Relaxed surfaces of TiSnO4 (Cmmm)

Miller indices refer to the conventional cell with roughly a = 6.7 Å, b = 6.7 Å, c = 3.1 Å. A slab's termination, or an adsorbate's site, needn't be the most stable one. Unless it was free, the lattice is the bulk crystal's, which may come from another functional.

A (100) slab (12 O, 3 Sn and 3 Ti atoms), relaxed in r2SCAN with the first 11 atoms held:
18
Lattice="3.0714 0 0 0 6.6432 0 0 0 24.0075" pbc="T T F"
O 0 0 6.094
Sn 1.536 0 7.308
O 1.536 2.14 7.348
O 1.536 4.503 7.348
Ti 0 3.322 7.559
O 0 0 8.798
O 0 3.322 9.409
Ti 0 0 10.754
O 1.536 1.243 10.754
Sn 1.536 3.322 10.754
O 1.536 5.4 10.754
O 0 3.322 12.094
O 0 0 12.709
Ti 0 3.322 13.944
Sn 1.536 0 14.198
O 1.536 2.14 14.157
O 1.536 4.503 14.157
O 0 0 15.412

A (100) slab with H added as an adsorbate (1 H, 24 O, 6 Sn and 6 Ti atoms, net moment 0.8 μB), relaxed in r2SCAN with the first 22 atoms held:
37
Lattice="6.1428 0 0 0 6.6432 0 0 0 24.0075" pbc="T T F"
O 0 0 6.094
O 3.071 0 6.094
Sn 1.536 0 7.308
Sn 4.607 0 7.308
O 1.536 2.14 7.348
O 4.607 2.14 7.348
O 1.536 4.503 7.348
O 4.607 4.503 7.348
Ti 0 3.322 7.559
Ti 3.071 3.322 7.559
O 0 0 8.798
O 3.071 0 8.798
O 0 3.322 9.409
O 3.071 3.322 9.409
Ti 0 0 10.754
Ti 3.071 0 10.754
O 1.536 1.243 10.754
O 4.607 1.243 10.754
Sn 1.536 3.322 10.754
Sn 4.607 3.322 10.754
O 1.536 5.4 10.754
O 4.607 5.4 10.754
O 0 3.326 12.089
O 3.071 3.33 12.112
O 3.072 6.626 12.726
O 0 6.637 12.833
Ti 0 3.301 13.947
Ti 3.072 3.312 13.987
O 1.492 2.09 14.23
O 4.652 2.09 14.231
Sn 1.573 6.634 14.167
Sn 4.57 6.634 14.168
O 1.476 4.528 14.28
O 4.667 4.528 14.281
O 3.071 6.626 15.448
O 0 0.07 15.565
H 0.001 6.011 16.222

A (100) slab (24 O, 6 Sn and 6 Ti atoms), relaxed in r2SCAN with the first 22 atoms held:
36
Lattice="6.1428 0 0 0 6.6432 0 0 0 24.0075" pbc="T T F"
O 0 0 6.094
O 3.071 0 6.094
Sn 1.536 0 7.308
Sn 4.607 0 7.308
O 1.536 2.14 7.348
O 4.607 2.14 7.348
O 1.536 4.503 7.348
O 4.607 4.503 7.348
Ti 0 3.322 7.559
Ti 3.071 3.322 7.559
O 0 0 8.798
O 3.071 0 8.798
O 0 3.322 9.409
O 3.071 3.322 9.409
Ti 0 0 10.754
Ti 3.071 0 10.754
O 1.536 1.243 10.754
O 4.607 1.243 10.754
Sn 1.536 3.322 10.754
Sn 4.607 3.322 10.754
O 1.536 5.4 10.754
O 4.607 5.4 10.754
O 0 3.323 12.094
O 3.071 3.324 12.094
O 0 6.642 12.71
O 3.072 6.642 12.709
Ti 0 3.321 13.944
Ti 3.072 3.325 13.943
Sn 1.536 0.001 14.197
Sn 4.607 0.001 14.198
O 1.537 2.142 14.154
O 4.606 2.141 14.155
O 1.535 4.505 14.156
O 4.609 4.505 14.157
O 0 0.004 15.413
O 3.071 0.002 15.413

A (100) slab (24 O, 6 Sn and 6 Ti atoms), relaxed in HSE06+D4 with the first 22 atoms held:
36
Lattice="6.1428 0 0 0 6.6432 0 0 0 24.0075" pbc="T T F"
O 0 0 6.094
O 3.071 0 6.094
Sn 1.536 0 7.308
Sn 4.607 0 7.308
O 1.536 2.14 7.348
O 4.607 2.14 7.348
O 1.536 4.503 7.348
O 4.607 4.503 7.348
Ti 0 3.322 7.559
Ti 3.071 3.322 7.559
O 0 0 8.798
O 3.071 0 8.798
O 0 3.322 9.409
O 3.071 3.322 9.409
Ti 0 0 10.754
Ti 3.071 0 10.754
O 1.536 1.243 10.754
O 4.607 1.243 10.754
Sn 1.536 3.322 10.754
Sn 4.607 3.322 10.754
O 1.536 5.4 10.754
O 4.607 5.4 10.754
O 0 3.322 12.081
O 3.071 3.322 12.081
O 0 0 12.684
O 3.071 0 12.684
Ti 0 3.322 13.915
Ti 3.071 3.322 13.915
O 1.536 2.148 14.118
O 4.607 2.148 14.118
O 1.536 4.495 14.118
O 4.607 4.495 14.118
Sn 1.536 0 14.157
Sn 4.607 0 14.157
O 0 0 15.357
O 3.071 0 15.357

A (100) slab with H added as an adsorbate (1 H, 24 O, 6 Sn and 6 Ti atoms, net moment 1 μB), relaxed in HSE06+D4 with the first 22 atoms held:
37
Lattice="6.1428 0 0 0 6.6432 0 0 0 24.0075" pbc="T T F"
O 0 0 6.094
O 3.071 0 6.094
Sn 1.536 0 7.308
Sn 4.607 0 7.308
O 1.536 2.14 7.348
O 4.607 2.14 7.348
O 1.536 4.503 7.348
O 4.607 4.503 7.348
Ti 0 3.322 7.559
Ti 3.071 3.322 7.559
O 0 0 8.798
O 3.071 0 8.798
O 0 3.322 9.409
O 3.071 3.322 9.409
Ti 0 0 10.754
Ti 3.071 0 10.754
O 1.536 1.243 10.754
O 4.607 1.243 10.754
Sn 1.536 3.322 10.754
Sn 4.607 3.322 10.754
O 1.536 5.4 10.754
O 4.607 5.4 10.754
O 0 3.328 12.051
O 3.071 3.327 12.067
O 3.071 6.628 12.682
O 0 6.636 12.769
Ti 0 3.304 13.909
Ti 3.071 3.314 13.969
Sn 1.565 6.637 14.117
Sn 4.578 6.637 14.117
O 1.445 2.084 14.174
O 4.698 2.084 14.175
O 1.433 4.538 14.225
O 4.71 4.538 14.225
O 3.071 6.629 15.373
O 0 0.059 15.508
H 0 5.971 16.129
